Relaxed surfaces of ScTi2N3 (P-3m1)

Miller indices refer to the conventional cell with roughly a = 3.0 Å, c = 7.4 Å. A slab's termination, or an adsorbate's site, needn't be the most stable one. Unless it was free, the lattice is the bulk crystal's, which may come from another functional.

A (01-12) slab (15 N, 5 Sc and 10 Ti atoms), relaxed in PBEsol:
30
Lattice="3.0275 0 0 0 9.0828 0 0 0 23.5616" pbc="T T F"
N 1.514 1.608 7.447
N 1.514 4.541 7.481
N 1.514 7.48 7.497
Sc 0 9.061 7.48
Ti 0 3.084 7.623
Ti 0 6.007 7.674
N 0 3.082 9.583
Ti 1.514 4.601 9.645
N 0 6.056 9.65
N 0 9 9.636
Sc 1.514 1.471 9.657
Ti 1.514 7.519 9.665
Ti 0 6.094 11.72
N 1.514 1.445 11.807
Sc 0 3.027 11.781
N 1.514 4.61 11.754
N 1.514 7.569 11.781
Ti 0 9.043 11.842
N 0 -0.001 13.912
Ti 1.514 1.454 13.916
Sc 1.514 4.584 13.905
N 0 6.138 13.926
Ti 1.514 7.618 13.897
N 0 2.973 13.978
Ti 0 0.048 15.888
Ti 0 2.971 15.938
N 1.514 1.514 16.08
N 1.514 4.447 16.114
Sc 0 6.076 16.081
N 1.514 7.658 16.064
